Relaxed structures from a DFT study of these cases:
- bis(cyclopentadienyl)dimethylhafnium adsorbed on a full inhibitor layer of butanethiol (bound by BuSH + OH* → C4H9S* + H2O; 3.3 per nm²) on amorphous HfO2 with 6.7 OH per nm²
- the reaction [C4H9S]* + HfCp2Me2 → Me* + [C4H9S]Hf(C5H5)2Me (HfCp2Me2 = bis(cyclopentadienyl)dimethylhafnium) at a full inhibitor layer of butanethiol (bound by BuSH + OH* → C4H9S* + H2O; 3.3 per nm²) on amorphous HfO2 with 6.7 OH per nm²
- the reaction O-H* + HfCp2Me2 → O-Hf(C5H5)2Me* + CH4 (HfCp2Me2 = bis(cyclopentadienyl)dimethylhafnium) at a full inhibitor layer of butanethiol (bound by BuSH + OH* → C4H9S* + H2O; 3.3 per nm²) on amorphous HfO2 with 6.7 OH per nm²
- the reaction O-H* + HfCp2Me2 → O-Hf(C5H5)Me2* + CpH (HfCp2Me2 = bis(cyclopentadienyl)dimethylhafnium) at a full inhibitor layer of butanethiol (bound by BuSH + OH* → C4H9S* + H2O; 3.3 per nm²) on amorphous HfO2 with 6.7 OH per nm²
- bis(cyclopentadienyl)dimethylhafnium adsorbed on a full inhibitor layer of butanethiol (bound by BuSH + OH* → C4H9S* + H2O; 3.3 per nm²), less one molecule per cell, on amorphous HfO2 with 6.7 OH per nm²
- the reaction O-H* + HfCp2Me2 → O-Hf(C5H5)2Me* + CH4 (HfCp2Me2 = bis(cyclopentadienyl)dimethylhafnium) at a full inhibitor layer of butanethiol (bound by BuSH + OH* → C4H9S* + H2O; 3.3 per nm²), less one molecule per cell, on amorphous HfO2 with 6.7 OH per nm²
- the reaction O-H* + HfCp2Me2 → O-Hf(C5H5)Me2* + CpH (HfCp2Me2 = bis(cyclopentadienyl)dimethylhafnium) at a full inhibitor layer of butanethiol (bound by BuSH + OH* → C4H9S* + H2O; 3.3 per nm²), less one molecule per cell, on amorphous HfO2 with 6.7 OH per nm²
- the reaction [C4H9S]* + HfCp2Me2 → Me* + [C4H9S]Hf(C5H5)2Me (HfCp2Me2 = bis(cyclopentadienyl)dimethylhafnium) at a full inhibitor layer of butanethiol (bound by BuSH + OH* → C4H9S* + H2O; 3.3 per nm²), less one molecule per cell, on amorphous HfO2 with 6.7 OH per nm²

They can include metastable forms and reference structures, such as a clean host or a free molecule. Learned potentials proposed many of the starting structures, and made any amorphous part.

A slab (C24H54Hf29O60S3), relaxed in r2SCAN+rVV10 with the first 49 atoms held:
170
Lattice="11.0452 0 0 -0.3012 10.8186 0 0 0 32.5" pbc="T T F"
H 3.936 6.808 6
O 4.147 7.473 6.655
H 0.503 1.544 7.021
H 2.618 3.776 7.005
O 1.034 0.885 7.479
O 1.971 3.436 7.627
H 6.892 8.544 7.691
O 1.544 9.102 7.869
O 9.528 8.735 8.066
Hf 3.057 7.979 8.209
H 4.377 10.627 8.22
O 2.018 6.307 8.3
O 4.565 9.685 8.312
O 6.901 8.257 8.61
Hf -0.088 9.996 8.559
O 10.165 4.413 8.75
Hf 2.333 1.742 8.914
O 4.261 1.958 8.916
Hf 1.026 4.792 8.981
H 6.879 6.044 8.958
O 9.872 0.572 9.287
O 6.962 5.309 9.578
O 7.571 2.533 9.751
Hf 8.725 8.243 9.782
O 1.72 0.124 9.932
Hf 5.617 9.168 10.042
O 1.548 3.061 10.13
Hf 8.717 4.309 10.109
O 3.958 7.954 10.117
Hf 5.618 2.347 10.356
O 9.403 6.454 10.389
O 10.53 9.066 10.431
O 5.564 0.263 10.567
Hf 8.797 1.012 10.78
O 7.66 9.826 10.836
O 0.983 5.385 10.872
O 5.046 4.194 10.951
O 6.887 7.56 10.973
O 9.74 2.813 11.216
Hf 6.206 5.764 11.69
O 1.466 8.172 11.661
Hf 0.733 10.249 11.7
Hf -0.152 6.857 11.828
Hf 0.517 3.438 11.92
O 7.726 4.499 11.956
O 4.279 2.079 12.061
O 6.846 1.814 12.203
Hf 3.387 7.977 12.179
O 5.192 9.052 12.168
O 9.972 0.191 12.26
O 1.011 1.501 12.362
O 4.183 6.152 12.367
O 10.277 5.033 12.603
O 2.804 10.185 12.596
Hf 5.129 0.314 12.686
Hf 7.378 8.71 12.737
Hf 4.03 3.961 12.802
O 9.4 8.122 12.796
O 2.045 4.137 13.183
O 6.835 6.865 13.397
O 6.66 10.446 13.533
Hf 7.387 3.181 13.589
O 5.78 4.384 13.604
O 0.429 9.906 13.713
O 0.389 6.844 13.908
Hf 10.779 1.076 13.994
O -0.024 3.151 14.239
O 8.843 1.795 14.29
O 3.029 8.062 14.26
O 3.798 2.79 14.553
Hf 10.267 5.133 14.587
O 4.413 0.164 14.656
Hf 10.131 8.605 14.739
Hf 2.225 10.083 14.747
O 8.268 4.748 14.814
O 7.889 8.699 14.913
O 6.465 1.912 15.02
H 4.855 7.246 15.027
Hf 7.877 0.243 15.149
O 1.56 1.177 15.081
Hf 1.925 3.342 15.129
Hf 7.495 6.647 15.28
O 3.247 5.198 15.448
Hf 1.891 6.811 15.412
O 9.575 10.528 15.351
O 9.516 6.832 15.613
O 5.433 6.915 15.736
O 0.914 8.605 15.813
O 0.784 5.02 15.864
Hf 4.663 1.727 15.994
O 5.435 3.592 16.833
H 6.397 3.621 16.771
H 8.414 3.567 16.906
O 2.944 2.825 16.954
Hf 4.491 5.475 17.002
H 9.863 1.56 17.183
O 2.984 7.076 17.164
H 10.845 3.031 17.271
S 3.054 10.477 17.267
H 1.071 0.404 17.407
S 6.717 0.44 17.39
H 3.075 7.942 17.586
H 2.51 2.393 17.695
H 5.585 9.025 17.685
C 10.046 2.466 17.765
S 6.901 6.274 17.797
C 8.792 3.319 17.906
H 0.936 8.754 18.016
C 1.471 10.812 18.138
H 9.706 5.27 18.157
H 7.275 9.176 18.167
C 6.29 9.641 18.244
H 8.016 2.726 18.401
H 9.899 10.036 18.393
H 10.418 2.155 18.745
C 9.034 4.594 18.701
C 0.909 9.545 18.767
H 1.958 0.752 18.909
H 0.985 4.054 18.945
O 4.065 5.205 18.897
H 10.043 7.596 19.012
C 7.763 5.323 19.099
C 10.511 9.696 19.238
H 7.025 4.622 19.496
H 9.552 4.335 19.631
H 1.549 9.229 19.597
H 3.982 1.708 19.665
C 5.875 9.77 19.699
C 9.967 8.377 19.775
H 4.861 10.181 19.754
H 7.974 6.058 19.878
H 5.477 2.534 20.05
C 1.19 4.236 19.99
H 1.298 6.454 20.044
H 10.432 10.48 20.003
H 8.917 8.455 20.065
H 5.822 8.75 20.104
H 7.073 0.832 20.214
C 4.441 2.391 20.39
H 7.847 10.283 20.392
Hf 3.586 4.432 20.56
C 1.355 5.513 20.573
C 6.815 10.611 20.553
H 10.529 8.043 20.651
H 1.325 2.19 20.881
C 1.379 3.262 21.004
H 2.778 10.816 21.146
H 2.962 8.149 21.281
H 4.484 1.866 21.351
H 1.238 10.189 21.698
H 5.946 5.13 21.809
C 1.652 5.332 21.946
H 4.885 6.525 21.945
C 4.913 5.433 22.034
C 2.307 10.235 21.95
C 6.47 10.533 22.033
C 2.917 8.875 22.081
H 5.743 0.036 22.214
C 1.664 3.945 22.209
H 6.556 9.507 22.403
H 7.43 0.345 22.633
H 1.849 6.119 22.66
H 4.726 5.186 23.084
H 1.884 3.487 23.162
C 2.836 0.032 23.293
C 3.415 8.737 23.325
H 2.519 1.029 23.564
H 3.93 7.868 23.711
C 3.176 9.964 24.078
H 3.478 10.122 25.104

A slab (C19H48Hf29O60S3), relaxed in r2SCAN+rVV10 with the first 49 atoms held:
159
Lattice="11.0452 0 0 -0.3012 10.8186 0 0 0 32.5" pbc="T T F"
H 3.936 6.808 6
O 4.147 7.473 6.655
H 0.503 1.544 7.021
H 2.618 3.776 7.005
O 1.034 0.885 7.479
O 1.971 3.436 7.627
H 6.892 8.544 7.691
O 1.544 9.102 7.869
O 9.528 8.735 8.066
Hf 3.057 7.979 8.209
H 4.377 10.627 8.22
O 2.018 6.307 8.3
O 4.565 9.685 8.312
O 6.901 8.257 8.61
Hf -0.088 9.996 8.559
O 10.165 4.413 8.75
Hf 2.333 1.742 8.914
O 4.261 1.958 8.916
Hf 1.026 4.792 8.981
H 6.879 6.044 8.958
O 9.872 0.572 9.287
O 6.962 5.309 9.578
O 7.571 2.533 9.751
Hf 8.725 8.243 9.782
O 1.72 0.124 9.932
Hf 5.617 9.168 10.042
O 1.548 3.061 10.13
Hf 8.717 4.309 10.109
O 3.958 7.954 10.117
Hf 5.618 2.347 10.356
O 9.403 6.454 10.389
O 10.53 9.066 10.431
O 5.564 0.263 10.567
Hf 8.797 1.012 10.78
O 7.66 9.826 10.836
O 0.983 5.385 10.872
O 5.046 4.194 10.951
O 6.887 7.56 10.973
O 9.74 2.813 11.216
Hf 6.206 5.764 11.69
O 1.466 8.172 11.661
Hf 0.733 10.249 11.7
Hf -0.152 6.857 11.828
Hf 0.517 3.438 11.92
O 7.726 4.499 11.956
O 4.279 2.079 12.061
O 6.846 1.814 12.203
Hf 3.387 7.977 12.179
O 5.192 9.052 12.168
O 9.972 0.191 12.259
O 1.011 1.501 12.362
O 4.184 6.154 12.368
O 10.277 5.034 12.603
O 2.804 10.185 12.595
Hf 5.129 0.314 12.686
Hf 7.38 8.709 12.737
Hf 4.03 3.961 12.801
O 9.401 8.121 12.798
O 2.045 4.136 13.18
O 6.836 6.864 13.396
O 6.663 10.446 13.53
Hf 7.388 3.181 13.588
O 5.781 4.384 13.603
O 0.43 9.904 13.715
O 0.389 6.845 13.912
Hf 10.78 1.077 13.994
O -0.025 3.152 14.238
O 8.844 1.796 14.289
O 3.026 8.063 14.262
O 3.797 2.789 14.549
Hf 10.267 5.134 14.588
O 4.414 0.16 14.654
Hf 10.133 8.605 14.744
Hf 2.226 10.083 14.748
O 8.268 4.747 14.814
O 7.888 8.698 14.915
O 6.464 1.907 15.012
H 4.852 7.23 15.018
Hf 7.876 0.244 15.146
O 1.562 1.18 15.078
Hf 1.925 3.346 15.125
Hf 7.493 6.646 15.28
O 9.574 10.529 15.349
O 3.246 5.201 15.435
Hf 1.89 6.813 15.417
O 9.514 6.832 15.615
O 5.429 6.908 15.732
O 0.912 8.606 15.826
O 0.783 5.021 15.868
Hf 4.662 1.726 15.99
O 5.449 3.584 16.818
H 6.411 3.611 16.755
O 2.954 2.847 16.949
H 8.39 3.565 16.898
Hf 4.492 5.456 16.996
H 9.868 1.571 17.166
H 10.825 3.06 17.243
O 2.983 7.051 17.18
S 3.046 10.489 17.264
H 1.05 0.365 17.356
S 6.709 0.436 17.388
H 3.08 7.912 17.612
H 5.566 9.017 17.623
H 2.529 2.441 17.71
C 10.039 2.482 17.743
S 6.884 6.274 17.795
C 8.772 3.313 17.895
C 1.753 0.009 18.112
H 7.245 9.156 18.141
H 9.946 9.926 18.138
H 9.667 5.268 18.167
H 1.077 8.725 18.155
C 6.26 9.621 18.208
H 8.006 2.704 18.386
H 10.424 2.18 18.72
H 0.98 4.44 18.716
C 8.998 4.583 18.701
H 1.917 0.81 18.841
C 0.908 9.584 18.807
O 4.111 5.152 18.896
H 10.114 7.537 18.892
C 7.723 5.304 19.097
C 10.452 9.666 19.077
H 6.976 4.6 19.473
H 3.865 1.715 19.558
H 9.515 4.319 19.631
C 9.906 8.344 19.602
H 1.458 9.408 19.739
C 5.814 9.722 19.655
H 4.804 10.143 19.696
C 1.131 4.519 19.784
H 8.825 8.38 19.75
H 10.229 10.478 19.779
H 7.926 6.028 19.888
H 1.464 6.701 20.033
H 5.746 8.693 20.035
H 7.043 0.757 20.213
C 4.164 2.302 20.434
H 5.263 2.353 20.393
H 7.77 10.176 20.436
H 1.007 2.408 20.508
Hf 3.487 4.417 20.53
C 1.384 5.721 20.482
H 10.364 8.072 20.557
C 6.741 10.534 20.551
C 1.154 3.457 20.722
H 3.902 1.711 21.319
H 5.829 5.081 21.852
C 1.564 5.404 21.852
C 1.418 4.007 21.997
C 6.328 10.463 22.014
H 5.607 0.007 22.144
C 4.783 5.313 22.096
H 4.708 6.405 22.149
H 6.365 9.434 22.381
H 7.281 0.249 22.646
H 1.791 6.103 22.641
H 1.527 3.451 22.916
H 4.594 4.931 23.105

A slab (C12H38Hf28O60S3), relaxed in r2SCAN+rVV10 with the first 49 atoms held:
141
Lattice="11.0452 0 0 -0.3012 10.8186 0 0 0 30" pbc="T T F"
H 3.936 6.808 6
O 4.147 7.473 6.655
H 0.503 1.544 7.021
H 2.618 3.776 7.005
O 1.034 0.885 7.479
O 1.971 3.436 7.627
H 6.892 8.544 7.691
O 1.544 9.102 7.87
O 9.528 8.735 8.066
Hf 3.057 7.979 8.209
H 4.377 10.627 8.22
O 2.018 6.307 8.3
O 4.565 9.685 8.312
O 6.901 8.257 8.61
Hf -0.088 9.996 8.559
O 10.165 4.413 8.75
Hf 2.333 1.742 8.914
O 4.261 1.958 8.916
Hf 1.026 4.792 8.981
H 6.879 6.044 8.958
O 9.872 0.572 9.287
O 6.962 5.309 9.578
O 7.571 2.533 9.751
Hf 8.725 8.243 9.782
O 1.72 0.124 9.932
Hf 5.617 9.168 10.042
O 1.548 3.061 10.13
Hf 8.717 4.309 10.109
O 3.958 7.954 10.117
Hf 5.618 2.347 10.356
O 9.403 6.454 10.389
O 10.53 9.066 10.431
O 5.564 0.263 10.567
Hf 8.797 1.012 10.78
O 7.66 9.826 10.836
O 0.983 5.385 10.872
O 5.046 4.194 10.951
O 6.887 7.56 10.973
O 9.74 2.813 11.216
Hf 6.206 5.764 11.69
O 1.466 8.172 11.661
Hf 0.733 10.249 11.7
Hf -0.152 6.857 11.828
Hf 0.517 3.438 11.92
O 7.726 4.499 11.956
O 4.279 2.079 12.061
O 6.846 1.814 12.203
Hf 3.387 7.977 12.179
O 5.192 9.052 12.168
O 9.966 0.19 12.263
O 1.004 1.501 12.362
O 4.178 6.15 12.358
O 10.28 5.03 12.611
O 2.8 10.187 12.589
Hf 5.132 0.317 12.681
Hf 7.376 8.715 12.736
Hf 4.023 3.962 12.803
O 9.396 8.117 12.796
O 2.038 4.127 13.185
O 6.821 6.869 13.4
O 6.662 10.448 13.537
Hf 7.38 3.182 13.598
O 5.775 4.388 13.616
O 0.424 9.898 13.709
O 0.398 6.846 13.905
Hf 10.777 1.072 13.995
O 8.839 1.794 14.285
O -0.028 3.142 14.27
O 3.043 8.07 14.263
O 3.789 2.763 14.532
O 4.422 0.148 14.643
Hf 10.281 5.126 14.592
Hf 10.133 8.609 14.737
Hf 2.225 10.085 14.738
O 8.278 4.742 14.823
O 7.895 8.705 14.916
O 6.458 1.916 15.038
O 1.574 1.161 15.062
Hf 1.932 3.315 15.146
Hf 7.882 0.251 15.154
H 4.891 7.526 15.193
Hf 7.496 6.661 15.273
O 3.305 5.209 15.396
Hf 1.897 6.823 15.405
O 9.578 10.533 15.353
O 9.517 6.834 15.602
O 0.828 5.033 15.849
O 5.473 7.077 15.832
O 0.916 8.596 15.814
Hf 4.626 1.704 15.993
O 5.36 3.574 16.827
H 6.321 3.555 16.757
O 2.868 2.687 16.944
Hf 4.514 5.5 16.914
H 8.084 3.865 17.203
O 3.028 7.108 17.16
S 3.109 10.419 17.219
S 6.784 0.502 17.42
H 3.173 8.038 17.415
H 1.188 0.442 17.506
H 10.413 3.144 17.532
H 3.019 3.299 17.694
H 9.881 5.559 17.781
S 7.047 5.976 17.763
H 5.57 9.189 18.03
C 8.054 4.481 18.109
H 0.985 8.765 18.081
H 7.339 9.184 18.087
C 1.601 10.804 18.194
C 6.446 9.747 18.365
C 10.393 3.605 18.53
O 3.58 4.828 18.544
C 9.484 4.833 18.496
H 10.048 10.254 18.601
H 0.372 3.94 18.721
C 1.02 9.552 18.836
H 2.183 0.738 18.934
H 7.542 3.919 18.891
H 9.908 7.787 18.86
H 2.913 5.362 18.98
H 9.042 2.076 19.293
C 10.649 9.755 19.371
H 9.483 5.326 19.474
H 10.74 1.78 19.639
C 9.984 2.561 19.56
H 1.679 9.201 19.639
C 9.997 8.429 19.741
H 5.355 0.831 19.87
C 6.406 9.978 19.866
H 4.271 10.095 20.049
H 8.996 8.567 20.153
H 10.659 10.425 20.237
H 7.291 10.55 20.17
H 6.489 8.995 20.348
C 5.146 10.675 20.362
H 9.864 3.014 20.548
H 10.592 7.89 20.484
C 5.447 0.037 21.873
H 4.542 0.54 22.216
H 6.303 0.635 22.195
H 5.207 9.891 22.383

A slab (C24H54Hf29O60S3), relaxed in r2SCAN+rVV10 with the first 49 atoms held:
170
Lattice="11.0452 0 0 -0.3012 10.8186 0 0 0 32.5" pbc="T T F"
H 3.936 6.808 6
O 4.147 7.473 6.655
H 0.503 1.544 7.021
H 2.618 3.776 7.005
O 1.034 0.885 7.479
O 1.971 3.436 7.627
H 6.892 8.544 7.691
O 1.544 9.102 7.869
O 9.528 8.735 8.066
Hf 3.057 7.979 8.209
H 4.377 10.627 8.22
O 2.018 6.307 8.3
O 4.565 9.685 8.312
O 6.901 8.257 8.61
Hf -0.088 9.996 8.559
O 10.165 4.413 8.75
Hf 2.333 1.742 8.914
O 4.261 1.958 8.916
Hf 1.026 4.792 8.981
H 6.879 6.044 8.958
O 9.872 0.572 9.287
O 6.962 5.309 9.578
O 7.571 2.533 9.751
Hf 8.725 8.243 9.782
O 1.72 0.124 9.932
Hf 5.617 9.168 10.042
O 1.548 3.061 10.13
Hf 8.717 4.309 10.109
O 3.958 7.954 10.117
Hf 5.618 2.347 10.356
O 9.403 6.454 10.389
O 10.53 9.066 10.431
O 5.564 0.263 10.567
Hf 8.797 1.012 10.78
O 7.66 9.826 10.836
O 0.983 5.385 10.872
O 5.046 4.194 10.951
O 6.887 7.56 10.973
O 9.74 2.813 11.216
Hf 6.206 5.764 11.69
O 1.466 8.172 11.661
Hf 0.733 10.249 11.7
Hf -0.152 6.857 11.828
Hf 0.517 3.438 11.92
O 7.726 4.499 11.956
O 4.279 2.079 12.061
O 6.846 1.814 12.203
Hf 3.387 7.977 12.179
O 5.192 9.052 12.168
O 9.954 0.195 12.267
O 1 1.497 12.358
O 4.183 6.153 12.36
O 10.274 5.031 12.591
O 2.796 10.183 12.583
Hf 5.131 0.32 12.686
Hf 7.382 8.716 12.739
Hf 4.016 3.968 12.796
O 9.387 8.115 12.802
O 2.034 4.156 13.191
O 6.835 6.863 13.406
Hf 7.365 3.181 13.595
O 5.773 4.394 13.595
O 6.67 10.449 13.551
O 0.405 9.894 13.704
O 0.381 6.848 13.909
Hf 10.77 1.068 13.996
O -0.036 3.141 14.243
O 8.823 1.785 14.313
O 3.03 8.062 14.26
O 3.782 2.809 14.531
O 4.403 0.172 14.634
Hf 10.28 5.129 14.569
Hf 2.211 10.075 14.728
O 8.278 4.74 14.793
Hf 10.139 8.6 14.756
O 7.877 8.681 14.941
O 1.565 1.156 15.05
O 6.43 1.919 15.018
Hf 7.86 0.256 15.175
Hf 1.927 3.328 15.153
H 4.959 7.282 15.196
Hf 7.495 6.632 15.263
Hf 1.912 6.799 15.416
O 9.55 10.527 15.363
O 3.29 5.254 15.536
O 9.515 6.82 15.623
O 0.806 5.017 15.835
O 0.896 8.609 15.822
O 5.534 6.932 15.898
Hf 4.59 1.729 15.996
H 8.056 3.55 16.807
H 10.041 2.214 16.881
O 2.813 2.613 16.941
O 5.253 3.609 16.889
H 6.205 3.529 16.987
S 3.181 10.314 17.146
Hf 4.455 5.563 17.194
H 10.195 4.718 17.298
O 2.838 7.057 17.251
S 6.709 0.792 17.434
H 3.01 7.961 17.559
H 2.972 3.263 17.671
C 10.373 2.638 17.838
H 0.415 2.747 17.768
C 8.24 3.972 17.799
H 0.886 10.206 17.813
S 7.349 5.57 17.85
C 9.743 4.022 18.007
H 9.949 6.77 18.214
H 8.466 8.969 18.32
C 1.797 10.536 18.318
H 2.015 0.79 18.512
H 7.761 3.315 18.526
O 3.369 4.606 18.622
H 6.067 7.619 18.557
H 10.467 0.677 18.754
H 5.338 9.961 18.775
C 5.177 7.06 18.892
C 10.047 1.662 18.962
H 9.987 4.422 18.996
H 2.642 5.096 19.012
C 6.126 10.689 18.976
H 8.968 1.533 19.084
C 9.677 7.286 19.12
H 4.945 2.456 19.22
C 8.874 8.453 19.178
H 7.039 10.158 19.22
H 4.044 0.979 19.317
H 4.5 7.781 19.356
H 1.909 8.673 19.392
C 2.036 9.743 19.598
H 5.378 6.293 19.658
C 4.748 1.6 19.871
H 10.465 2.004 19.914
H 3.076 9.87 19.924
H 6.226 3.812 19.955
C 6.024 0.799 20.118
H 6.853 1.474 20.366
Hf 7.517 6.665 20.382
C 10.028 6.932 20.433
C 8.764 8.838 20.534
H 0.073 9.967 20.453
H 8.856 3.823 20.56
H 10.628 6.082 20.72
C 1.112 10.152 20.738
C 6.695 4.323 20.78
H 1.504 0.414 20.9
H 5.997 9.012 20.892
H 8.241 9.699 20.917
H 5.875 0.168 21.003
H 3.245 2.722 20.957
C 8.079 4.358 21.08
C 4.096 2.068 21.164
C 9.449 7.884 21.316
C 6.21 8.15 21.521
H 3.74 1.214 21.747
C 6.022 5.113 21.728
H 4.962 5.31 21.741
H 4.801 2.62 21.789
H 5.247 7.716 21.801
H 1.348 8.329 21.882
C 1.44 9.409 22.025
C 8.247 5.158 22.237
H 2.466 9.612 22.342
H 9.547 7.904 22.39
H 6.686 8.521 22.437
C 6.98 5.636 22.627
H 9.181 5.36 22.735
H 0.773 9.696 22.841
H 6.775 6.292 23.458

A slab (C9H32Hf28O60S2), relaxed in r2SCAN+rVV10 with the first 49 atoms held:
131
Lattice="11.0452 0 0 -0.3012 10.8186 0 0 0 32.5" pbc="T T F"
H 3.936 6.808 6
O 4.147 7.473 6.655
H 0.503 1.544 7.021
H 2.618 3.776 7.005
O 1.034 0.885 7.479
O 1.971 3.436 7.627
H 6.892 8.544 7.691
O 1.544 9.102 7.869
O 9.528 8.735 8.066
Hf 3.057 7.979 8.209
H 4.377 10.627 8.22
O 2.018 6.307 8.3
O 4.565 9.685 8.312
O 6.901 8.257 8.61
Hf -0.088 9.996 8.559
O 10.165 4.413 8.75
Hf 2.333 1.742 8.914
O 4.261 1.958 8.916
Hf 1.026 4.792 8.981
H 6.879 6.044 8.958
O 9.872 0.572 9.287
O 6.962 5.309 9.578
O 7.571 2.533 9.751
Hf 8.725 8.243 9.782
O 1.72 0.124 9.932
Hf 5.617 9.168 10.042
O 1.548 3.061 10.13
Hf 8.717 4.309 10.109
O 3.958 7.954 10.117
Hf 5.618 2.347 10.356
O 9.403 6.454 10.389
O 10.53 9.066 10.431
O 5.564 0.263 10.567
Hf 8.797 1.012 10.78
O 7.66 9.826 10.836
O 0.983 5.385 10.872
O 5.046 4.194 10.951
O 6.887 7.56 10.973
O 9.74 2.813 11.216
Hf 6.206 5.764 11.69
O 1.466 8.172 11.661
Hf 0.733 10.249 11.7
Hf -0.152 6.857 11.828
Hf 0.517 3.438 11.92
O 7.726 4.499 11.956
O 4.279 2.079 12.061
O 6.846 1.814 12.203
Hf 3.387 7.977 12.179
O 5.192 9.052 12.168
O 9.969 0.186 12.258
O 1.007 1.498 12.357
O 4.19 6.153 12.367
O 10.285 5.042 12.612
O 2.807 10.198 12.579
Hf 5.114 0.308 12.685
Hf 7.384 8.741 12.729
Hf 4.043 3.958 12.806
O 9.39 8.111 12.819
O 2.059 4.126 13.163
O 6.813 6.876 13.388
O 6.669 10.462 13.521
Hf 7.398 3.167 13.593
O 5.798 4.399 13.598
O 0.433 9.903 13.718
O 0.384 6.853 13.936
Hf 10.786 1.072 13.996
O -0.024 3.155 14.219
O 2.995 8.097 14.244
O 8.852 1.787 14.29
O 4.431 0.155 14.65
O 3.829 2.791 14.563
Hf 10.288 5.144 14.603
O 8.282 4.733 14.817
Hf 10.154 8.587 14.773
Hf 2.231 10.08 14.755
O 7.842 8.686 14.925
O 6.483 1.92 15.042
O 1.562 1.199 15.076
Hf 1.932 3.351 15.097
Hf 7.889 0.231 15.153
Hf 7.466 6.611 15.189
H 5.119 5.992 15.266
O 9.575 10.511 15.343
O 3.284 5.23 15.403
Hf 1.955 6.807 15.42
O 9.472 6.821 15.65
O 0.92 8.609 15.838
O 0.811 5.006 15.85
Hf 4.693 1.721 16.001
O 5.686 6.179 16.049
O 2.999 2.932 16.92
H 6.394 3.595 17.032
O 5.446 3.445 17.093
O 2.957 6.953 17.236
S 3.095 10.526 17.228
S 6.796 0.394 17.415
Hf 4.117 5.081 17.36
H 1.186 0.593 17.516
H 2.639 2.87 17.817
H 2.983 7.737 17.795
H 5.587 9.017 17.829
H 7.359 9.042 17.936
H 0.939 8.926 18.103
C 1.903 0.133 18.202
C 6.444 9.563 18.229
H 6.437 6.449 18.544
H 10.014 10.355 18.633
O 2.966 4.509 18.876
C 5.479 6.05 18.903
C 1.006 9.714 18.857
H 2.193 0.873 18.953
H 9.965 7.914 19.18
H 4.971 6.887 19.402
C 10.655 9.953 19.426
H 1.675 9.358 19.649
H 2.889 4.979 19.706
H 5.712 5.325 19.694
C 6.367 9.679 19.743
H 5.174 0.406 19.843
H 4.231 9.598 19.902
C 10.053 8.664 19.972
H 7.195 10.301 20.1
H 6.523 8.674 20.152
H 10.692 10.716 20.211
C 5.049 10.23 20.267
H 9.06 8.825 20.394
H 10.682 8.238 20.756
C 5.019 10.296 21.787
H 6.111 0.128 22.167
H 5.167 9.306 22.225
H 4.066 10.684 22.152

A molecule (C15H22HfS), relaxed in r2SCAN+rVV10:
39
C15H22HfS
C -3.194 0.32 -2.331
C -2.135 0.027 -3.386
C -1.383 -1.282 -3.152
C -0.735 -1.409 -1.778
S 0.493 -0.077 -1.498
H -3.89 -0.516 -2.222
H -2.74 0.51 -1.356
H -3.776 1.204 -2.595
H -1.416 0.85 -3.416
H -2.601 -0.018 -4.375
H -2.08 -2.123 -3.262
H -0.616 -1.404 -3.922
H -0.233 -2.374 -1.694
H -1.497 -1.358 -0.999
Hf 0.85 0.235 0.913
C 1.275 2.665 1.357
C 2.177 1.922 2.154
C 3.089 1.267 1.288
C 2.739 1.594 -0.039
C 1.614 2.455 0.004
H 0.457 3.265 1.721
H 2.181 1.878 3.233
H 3.905 0.631 1.591
H 3.225 1.235 -0.933
H 1.094 2.855 -0.851
C 1.083 -2.277 0.938
C 2.094 -1.742 1.768
C 1.466 -1.156 2.897
C 0.072 -1.311 2.749
C -0.164 -2 1.536
H 1.244 -2.782 0
H 3.156 -1.798 1.585
H 1.968 -0.675 3.723
H -0.684 -0.954 3.429
H -1.132 -2.255 1.135
C -1.195 1.045 1.394
H -1.321 1.386 2.428
H -1.956 0.275 1.223
H -1.435 1.893 0.744
